Relaxed structures: P4/nmm NdSF(001) on I-42d CuGaSe2(101)

7 cells of NdSF(001) on 3 of CuGaSe2(101), with [110] along [010]; the film is strained by +0.6% and −4.6% in the plane and +2.5% along its normal. The learned potential PET-MAD placed the film on the substrate, for up to three pairs of terminations. DFT then relaxed up to 6 Å on each side of the interface, with the rest of the substrate held and the rest of the film rigid, and the same atoms of each slab alone.

The interface (30 Cu, 42 F, 30 Ga, 42 Nd, 42 S and 60 Se atoms), relaxed in r2SCAN+rVV10:
246
Lattice="5.5943 0 0 -2.7971 18.5654 0 0 0 60.48" pbc="T T F"
Se 4.212 5.305 7.247
Se 1.415 11.493 7.247
Se -1.382 17.682 7.247
Se 1.314 2.914 8.258
Se 4.111 9.103 8.258
Se 1.314 15.291 8.258
Ga 2.404 0.838 8.435
Ga -0.393 7.027 8.435
Ga 2.404 13.215 8.435
Ga 2.785 4.657 9.032
Ga -0.012 10.845 9.032
Ga 2.785 17.034 9.032
Se 4.281 0.423 9.811
Se 1.484 6.612 9.811
Se -1.313 12.8 9.811
Cu 0.112 2.336 10.252
Cu 2.91 8.525 10.252
Cu 0.112 14.713 10.252
Se 4.198 4.105 10.949
Se 1.401 10.294 10.949
Se -1.396 16.482 10.949
Cu -0.032 5.978 11.564
Cu 2.765 12.167 11.564
Cu -0.032 18.355 11.564
Se 1.393 1.666 12.183
Se 4.191 7.855 12.183
Se 1.393 14.043 12.183
Ga 2.797 3.527 12.824
Ga 0 9.715 12.824
Ga 2.797 15.904 12.824
Se 1.377 5.39 13.447
Se -1.42 11.579 13.447
Se 1.377 17.767 13.447
Ga 0 1.065 14.071
Ga 2.797 7.253 14.071
Ga 0 13.442 14.071
Se 4.196 2.938 14.714
Se 1.399 9.126 14.714
Se -1.399 15.315 14.714
Cu 0 4.791 15.319
Cu 2.797 10.98 15.319
Cu 0 17.168 15.319
Se 1.42 0.466 15.943
Se 4.217 6.654 15.943
Se 1.42 12.843 15.943
Cu 2.797 2.329 16.566
Cu 0 8.518 16.566
Cu 2.797 14.706 16.566
Se 1.399 4.183 17.171
Se -1.399 10.371 17.171
Se 1.399 16.559 17.171
Ga 2.797 6.055 17.814
Ga 0 12.244 17.814
Ga 2.797 18.432 17.814
Se 4.174 1.73 18.438
Se 1.377 7.919 18.438
Se -1.42 14.107 18.438
Ga 0 3.593 19.061
Ga 2.797 9.782 19.061
Ga 0 15.97 19.061
Se 4.196 5.466 19.705
Se 1.399 11.655 19.705
Se -1.399 17.843 19.705
Cu 2.797 1.131 20.309
Cu 0 7.32 20.309
Cu 2.797 13.508 20.309
Se 1.42 2.994 20.933
Se -1.377 9.183 20.933
Se 1.42 15.371 20.933
Cu 2.797 4.858 21.556
Cu 0 11.046 21.556
Cu 2.797 17.235 21.556
Se 4.196 0.523 22.161
Se 1.399 6.711 22.161
Se -1.399 12.9 22.161
Ga 0 2.396 22.804
Ga 2.797 8.584 22.804
Ga 0 14.773 22.804
Se 4.174 4.259 23.428
Se 1.377 10.447 23.428
Se -1.42 16.636 23.428
Ga 0 6.122 24.052
Ga 2.797 12.31 24.052
Ga 0 18.499 24.052
Se 1.399 1.806 24.695
Se 4.196 7.995 24.695
Se 1.399 14.183 24.695
Cu 2.797 3.66 25.299
Cu 0 9.848 25.299
Cu 2.797 16.037 25.299
Se 1.42 5.523 25.923
Se -1.377 11.711 25.923
Se 1.42 17.9 25.923
Cu -0.027 1.212 26.541
Cu 2.823 7.358 26.559
Cu 0.024 13.562 26.568
Se 1.424 9.241 27.079
Se -1.353 15.45 27.093
Se 4.174 3.062 27.193
Ga 2.8 11.094 27.783
Ga 0.037 17.276 27.812
Ga -0.003 4.909 27.856
Se 1.419 0.622 28.355
Se 4.175 6.792 28.444
Se 1.523 13.034 28.37
Ga 0.056 8.698 28.984
Ga 2.798 2.487 29.118
Ga 3.001 14.86 29.081
Se -1.378 10.553 29.665
Se 1.5 16.718 29.672
Cu -0.222 12.594 29.8
Cu 5.323 0.302 29.896
Se 1.314 4.269 29.868
Cu 2.417 6.42 29.959
Se -1.281 14.284 30.948
Se 1.133 8.104 30.959
Se 3.782 1.602 31.075
Cu 0.298 2.604 31.289
Cu 2.951 9.482 31.334
Cu 0.06 16.146 31.533
S 0.647 1.613 33.393
S 0.488 17.353 33.404
S 3.404 9.51 33.519
S 0.557 12.166 33.514
S 3.367 4.279 33.555
S 0.55 6.808 33.754
S 3.239 14.852 33.817
Nd 3.376 1.594 34.334
Nd 0.572 9.514 34.503
Nd 3.34 12.172 34.538
Nd -2.246 17.47 34.543
Nd 0.576 4.21 34.584
Nd 3.364 6.841 34.609
Nd 0.517 14.785 34.601
F 1.968 0.244 36.029
F 4.735 0.252 36
F 4.762 2.849 36.075
F 1.976 2.854 36.092
F -0.852 8.219 36.141
F 1.975 8.215 36.139
F -0.844 10.831 36.104
F 1.966 10.826 36.099
F 1.976 5.515 36.187
F 4.738 5.51 36.191
F -0.86 13.464 36.158
F 1.915 13.456 36.179
F -0.849 16.183 36.155
F 1.892 16.203 36.165
Nd 0.557 1.558 37.705
Nd 3.354 4.194 37.742
Nd 0.555 6.866 37.734
Nd 3.353 9.517 37.748
Nd 0.546 12.155 37.749
Nd 3.332 14.819 37.727
Nd 0.543 17.484 37.74
S 3.347 1.556 38.631
S 0.55 4.209 38.631
S 3.347 6.861 38.631
S 0.55 9.513 38.631
S 3.347 12.165 38.631
S 0.55 14.818 38.631
S -2.247 17.47 38.631
S 0.551 1.556 40.674
S 3.348 4.208 40.674
S 0.551 6.86 40.674
S 3.348 9.513 40.674
S 0.551 12.165 40.674
S 3.348 14.817 40.674
S 0.551 17.469 40.674
Nd 3.347 1.555 41.583
Nd 0.549 4.207 41.583
Nd 3.347 6.859 41.583
Nd 0.549 9.511 41.583
Nd 3.347 12.164 41.583
Nd 0.549 14.816 41.583
Nd -2.248 17.468 41.583
F 1.948 0.229 43.188
F 4.745 0.23 43.187
F 1.948 2.882 43.187
F 4.745 2.882 43.188
F 1.948 5.534 43.188
F 4.745 5.534 43.187
F -0.849 8.186 43.188
F 1.948 8.186 43.187
F -0.849 10.838 43.187
F 1.948 10.838 43.188
F -0.849 13.49 43.188
F 1.948 13.491 43.187
F -0.849 16.143 43.187
F 1.948 16.143 43.188
Nd 0.55 1.556 44.792
Nd 3.347 4.208 44.792
Nd 0.55 6.86 44.792
Nd 3.347 9.513 44.792
Nd 0.55 12.165 44.792
Nd 3.347 14.817 44.792
Nd 0.55 17.469 44.792
S 3.347 1.556 45.7
S 0.55 4.209 45.7
S 3.347 6.861 45.7
S 0.55 9.513 45.7
S 3.347 12.165 45.7
S 0.55 14.818 45.7
S -2.247 17.47 45.7
S 0.551 1.556 47.743
S 3.348 4.208 47.743
S 0.551 6.86 47.743
S 3.348 9.513 47.743
S 0.551 12.165 47.743
S 3.348 14.817 47.743
S 0.551 17.469 47.743
Nd 3.345 1.553 48.696
Nd 0.548 4.206 48.696
Nd 3.345 6.858 48.696
Nd 0.548 9.51 48.696
Nd 3.345 12.162 48.696
Nd 0.548 14.814 48.696
Nd -2.249 17.467 48.696
F 1.952 0.231 50.359
F 4.748 0.227 50.359
F 1.951 2.879 50.359
F 4.749 2.883 50.359
F 1.952 5.535 50.359
F 4.748 5.532 50.359
F -0.846 8.188 50.359
F 1.951 8.184 50.359
F -0.846 10.836 50.359
F 1.952 10.84 50.359
F -0.846 13.492 50.359
F 1.951 13.488 50.359
F -0.846 16.14 50.359
F 1.952 16.144 50.359
Nd 0.552 1.558 52.04
Nd 3.349 4.21 52.04
Nd 0.552 6.863 52.04
Nd 3.349 9.515 52.04
Nd 0.552 12.167 52.04
Nd 3.349 14.819 52.04
Nd 0.552 17.471 52.04
S 3.351 1.561 53.055
S 0.554 4.213 53.055
S 3.351 6.865 53.055
S 0.554 9.518 53.055
S 3.351 12.17 53.055
S 0.554 14.822 53.055
S -2.244 17.474 53.055

The strained slab of P4/nmm NdSF(001) alone (42 F, 42 Nd and 42 S atoms), relaxed in r2SCAN+rVV10:
126
Lattice="5.5943 0 0 -2.7971 18.5654 0 0 0 33.6" pbc="T T F"
S 0.56 1.567 7.143
S 3.357 4.219 7.143
S 0.56 6.871 7.143
S 3.357 9.524 7.143
S 0.56 12.176 7.143
S 3.357 14.828 7.143
S 0.56 17.48 7.143
Nd 3.357 1.567 8.134
Nd 0.56 4.219 8.134
Nd 3.357 6.871 8.134
Nd 0.56 9.524 8.134
Nd 3.357 12.176 8.134
Nd 0.56 14.828 8.134
Nd -2.237 17.48 8.134
F 1.959 0.239 9.736
F 4.757 0.242 9.736
F 1.96 2.894 9.736
F 4.756 2.892 9.736
F 1.959 5.544 9.736
F 4.757 5.546 9.736
F -0.838 8.196 9.736
F 1.959 8.199 9.736
F 1.959 10.848 9.736
F -0.838 10.851 9.736
F -0.838 13.5 9.736
F 1.959 13.503 9.736
F -0.838 16.155 9.736
F 1.959 16.153 9.736
Nd 0.562 1.567 11.334
Nd 3.359 4.219 11.334
Nd 0.562 6.871 11.334
Nd 3.359 9.524 11.334
Nd 0.562 12.176 11.334
Nd 3.359 14.828 11.334
Nd 0.562 17.48 11.334
S 3.359 1.567 12.245
S 0.562 4.219 12.245
S 3.359 6.871 12.245
S 0.562 9.524 12.245
S 3.359 12.176 12.245
S 0.562 14.828 12.245
S -2.236 17.48 12.245
S 0.562 1.567 14.287
S 3.36 4.219 14.287
S 0.562 6.871 14.287
S 3.36 9.523 14.287
S 0.562 12.175 14.287
S 3.36 14.828 14.287
S 0.562 17.48 14.287
Nd 3.358 1.565 15.196
Nd 0.561 4.217 15.196
Nd 3.358 6.87 15.196
Nd 0.561 9.522 15.196
Nd 3.358 12.174 15.196
Nd 0.561 14.826 15.196
Nd -2.236 17.478 15.196
F 1.96 0.24 16.801
F 4.757 0.24 16.8
F 1.96 2.892 16.8
F 4.757 2.892 16.801
F 1.96 5.544 16.801
F 4.757 5.544 16.8
F -0.837 8.197 16.801
F 1.96 8.197 16.8
F -0.838 10.849 16.8
F 1.96 10.849 16.801
F -0.837 13.501 16.801
F 1.96 13.501 16.8
F -0.838 16.153 16.8
F 1.96 16.153 16.801
Nd 0.561 1.567 18.405
Nd 3.358 4.219 18.405
Nd 0.561 6.871 18.405
Nd 3.358 9.523 18.405
Nd 0.561 12.175 18.405
Nd 3.358 14.828 18.405
Nd 0.561 17.48 18.405
S 3.359 1.567 19.314
S 0.562 4.219 19.314
S 3.359 6.871 19.314
S 0.562 9.524 19.314
S 3.359 12.176 19.314
S 0.562 14.828 19.314
S -2.236 17.48 19.314
S 0.562 1.567 21.356
S 3.36 4.219 21.356
S 0.562 6.871 21.356
S 3.36 9.523 21.356
S 0.562 12.175 21.356
S 3.36 14.828 21.356
S 0.562 17.48 21.356
Nd 3.357 1.564 22.309
Nd 0.56 4.216 22.309
Nd 3.357 6.868 22.309
Nd 0.56 9.521 22.309
Nd 3.357 12.173 22.309
Nd 0.56 14.825 22.309
Nd -2.237 17.477 22.309
F 1.963 0.241 23.972
F 4.76 0.238 23.972
F 1.962 2.89 23.972
F 4.76 2.894 23.972
F -0.835 5.542 23.972
F 1.963 5.546 23.972
F -0.834 8.198 23.972
F 1.962 8.194 23.972
F -0.835 10.847 23.972
F 1.963 10.85 23.972
F -0.834 13.502 23.972
F 1.962 13.499 23.972
F -0.835 16.151 23.972
F 1.963 16.155 23.972
Nd 0.564 1.569 25.654
Nd 3.361 4.221 25.654
Nd 0.564 6.873 25.654
Nd 3.361 9.525 25.654
Nd 0.564 12.178 25.654
Nd -2.233 14.83 25.654
Nd 0.564 17.482 25.654
S 3.362 1.571 26.669
S 0.565 4.224 26.669
S 3.362 6.876 26.669
S 0.565 9.528 26.669
S 3.362 12.18 26.669
S 0.565 14.832 26.669
S -2.232 17.485 26.669

The interface (30 Cu, 42 F, 30 Ga, 42 Nd, 42 S and 60 Se atoms), relaxed in r2SCAN+rVV10:
246
Lattice="5.5943 0 0 -2.7971 18.5654 0 0 0 60.48" pbc="T T F"
Se 3.815 1.667 7.028
Se 1.017 7.855 7.028
Se -1.78 14.044 7.028
Cu 5.514 0.382 7.719
Cu 2.717 6.571 7.719
Cu -0.081 12.759 7.719
Cu -0.322 2.949 8.314
Cu 2.475 9.137 8.314
Cu -0.322 15.326 8.314
Se 4.3 5.226 8.611
Se 1.503 11.415 8.611
Se -1.295 17.603 8.611
Ga 2.882 1.01 9.12
Ga 0.085 7.199 9.12
Ga 2.882 13.387 9.12
Se 1.42 2.841 9.865
Se 4.217 9.029 9.865
Se 1.42 15.217 9.865
Ga 2.802 4.752 10.461
Ga 0.004 10.941 10.461
Ga 2.802 17.129 10.461
Se 4.192 0.419 11.1
Se 1.395 6.607 11.1
Se -1.402 12.796 11.1
Cu -0.005 2.265 11.703
Cu 2.792 8.454 11.703
Cu -0.005 14.642 11.703
Se 4.217 4.126 12.327
Se 1.42 10.314 12.327
Se -1.377 16.503 12.327
Cu 0 5.989 12.951
Cu 2.797 12.177 12.951
Cu 0 18.366 12.951
Se 1.399 1.654 13.555
Se 4.196 7.842 13.555
Se 1.399 14.031 13.555
Ga 2.797 3.527 14.198
Ga 0 9.715 14.198
Ga 2.797 15.904 14.198
Se 1.377 5.39 14.822
Se -1.42 11.579 14.822
Se 1.377 17.767 14.822
Ga 0 1.065 15.446
Ga 2.797 7.253 15.446
Ga 0 13.442 15.446
Se 4.196 2.938 16.089
Se 1.399 9.126 16.089
Se -1.399 15.315 16.089
Cu 0 4.791 16.693
Cu 2.797 10.98 16.693
Cu 0 17.168 16.693
Se 1.42 0.466 17.317
Se 4.217 6.654 17.317
Se 1.42 12.843 17.317
Cu 2.797 2.329 17.941
Cu 0 8.518 17.941
Cu 2.797 14.706 17.941
Se 1.399 4.183 18.545
Se -1.399 10.371 18.545
Se 1.399 16.559 18.545
Ga 2.797 6.055 19.188
Ga 0 12.244 19.188
Ga 2.797 18.432 19.188
Se 4.174 1.73 19.812
Se 1.377 7.919 19.812
Se -1.42 14.107 19.812
Ga 0 3.593 20.436
Ga 2.797 9.782 20.436
Ga 0 15.97 20.436
Se 4.196 5.466 21.079
Se 1.399 11.655 21.079
Se -1.399 17.843 21.079
Cu 2.797 1.131 21.683
Cu 0 7.32 21.683
Cu 2.797 13.508 21.683
Se 1.42 2.994 22.307
Se -1.377 9.183 22.307
Se 1.42 15.371 22.307
Cu 2.797 4.858 22.931
Cu 0 11.046 22.931
Cu 2.797 17.235 22.931
Se 4.196 0.523 23.536
Se 1.399 6.711 23.536
Se -1.399 12.9 23.536
Ga 0 2.396 24.179
Ga 2.797 8.584 24.179
Ga 0 14.773 24.179
Se 4.174 4.259 24.802
Se 1.377 10.447 24.802
Se -1.42 16.636 24.802
Ga 0 6.122 25.426
Ga 2.797 12.31 25.426
Ga 0 18.499 25.426
Se 1.404 1.792 26.069
Se 4.212 7.997 26.064
Se 1.389 14.169 26.086
Cu 2.804 3.651 26.693
Cu -0.003 9.866 26.701
Cu 2.788 16.033 26.69
Se 1.44 5.543 27.257
Se -1.382 11.737 27.314
Se 1.383 17.89 27.307
Cu 0.115 1.067 27.971
Cu 2.93 7.307 27.986
Cu 0.104 13.515 28.037
Se 4.348 3.004 28.402
Se 1.528 9.226 28.426
Se -1.351 15.405 28.49
Ga 0.027 4.982 29.149
Ga 2.814 11.176 29.235
Ga -0.057 17.377 29.216
Ga 2.464 2.603 29.751
Ga -0.338 8.764 29.782
Ga 2.368 15.006 29.882
Se 1.3 0.576 29.988
Se 4.153 6.7 29.95
Se 1.313 12.907 30.021
Se 1.578 4.425 30.843
Se -1.377 10.435 31.004
Se 1.407 16.812 30.993
S 3.302 1.102 33.771
S 3.29 6.374 33.821
S 0.511 9.03 33.776
S 0.501 14.316 33.831
S -2.249 16.982 33.815
S 0.456 3.721 33.934
S 3.27 11.733 33.882
Nd 0.513 16.989 34.737
Nd 0.504 1.069 34.811
Nd 3.292 3.73 34.836
Nd 0.494 6.389 34.823
Nd 3.295 9.038 34.763
Nd 0.499 11.691 34.815
Nd 3.304 14.35 34.848
F 1.904 2.391 36.415
F 4.68 2.388 36.427
F 1.897 5.067 36.422
F 4.682 5.07 36.429
F -0.9 7.721 36.391
F 1.899 7.719 36.395
F -0.898 10.354 36.39
F 1.894 10.354 36.397
F -0.892 13.014 36.425
F 1.889 13.018 36.431
F -0.88 15.675 36.407
F 1.899 15.678 36.398
F -0.88 18.317 36.388
F 1.899 18.313 36.38
Nd 3.298 1.073 38.005
Nd 0.497 3.73 38
Nd 3.295 6.389 38.006
Nd 0.5 9.038 38
Nd 3.296 11.685 37.999
Nd 0.502 14.346 38.007
Nd -2.292 16.995 37.992
S 0.5 1.08 38.909
S 3.297 3.732 38.909
S 0.5 6.385 38.909
S 3.297 9.037 38.909
S 0.5 11.689 38.909
S 3.297 14.341 38.909
S 0.5 16.993 38.909
S 3.298 1.08 40.952
S 0.501 3.732 40.952
S 3.298 6.384 40.952
S 0.501 9.036 40.952
S 3.298 11.689 40.952
S 0.501 14.341 40.952
S -2.296 16.993 40.952
Nd 0.499 1.078 41.861
Nd 3.297 3.731 41.861
Nd 0.499 6.383 41.861
Nd 3.297 9.035 41.861
Nd 0.499 11.687 41.861
Nd 3.297 14.339 41.861
Nd 0.499 16.991 41.861
F 1.898 2.405 43.466
F 4.695 2.405 43.465
F 1.898 5.058 43.465
F 4.695 5.058 43.466
F -0.899 7.71 43.465
F 1.898 7.71 43.466
F -0.899 10.362 43.466
F 1.898 10.362 43.465
F -0.899 13.014 43.465
F 1.898 13.014 43.466
F -0.899 15.666 43.466
F 1.898 15.666 43.465
F -0.899 18.319 43.465
F 1.898 18.319 43.466
Nd 3.297 1.08 45.07
Nd 0.5 3.732 45.07
Nd 3.297 6.384 45.07
Nd 0.5 9.036 45.07
Nd 3.297 11.689 45.07
Nd 0.5 14.341 45.07
Nd -2.297 16.993 45.07
S 0.5 1.08 45.978
S 3.297 3.732 45.978
S 0.5 6.385 45.978
S 3.297 9.037 45.978
S 0.5 11.689 45.978
S 3.297 14.341 45.978
S 0.5 16.993 45.978
S 3.298 1.08 48.021
S 0.501 3.732 48.021
S 3.298 6.384 48.021
S 0.501 9.036 48.021
S 3.298 11.689 48.021
S 0.501 14.341 48.021
S -2.296 16.993 48.021
Nd 0.498 1.077 48.974
Nd 3.295 3.729 48.974
Nd 0.498 6.381 48.974
Nd 3.295 9.034 48.974
Nd 0.498 11.686 48.974
Nd 3.295 14.338 48.974
Nd 0.498 16.99 48.974
F 1.902 2.407 50.637
F 4.698 2.403 50.637
F 1.901 5.055 50.637
F 4.699 5.059 50.637
F -0.896 7.708 50.637
F 1.902 7.711 50.637
F -0.895 10.363 50.637
F 1.901 10.36 50.637
F -0.896 13.012 50.637
F 1.902 13.016 50.637
F -0.896 15.668 50.637
F 1.901 15.664 50.637
F -0.896 18.316 50.637
F 1.902 18.32 50.637
Nd 3.3 1.082 52.318
Nd 0.502 3.734 52.318
Nd 3.299 6.386 52.318
Nd 0.502 9.039 52.318
Nd 3.299 11.691 52.318
Nd 0.502 14.343 52.318
Nd -2.295 16.995 52.318
S 0.504 1.085 53.333
S 3.301 3.737 53.333
S 0.504 6.389 53.333
S 3.301 9.041 53.333
S 0.504 11.693 53.333
S 3.301 14.345 53.333
S 0.504 16.998 53.333
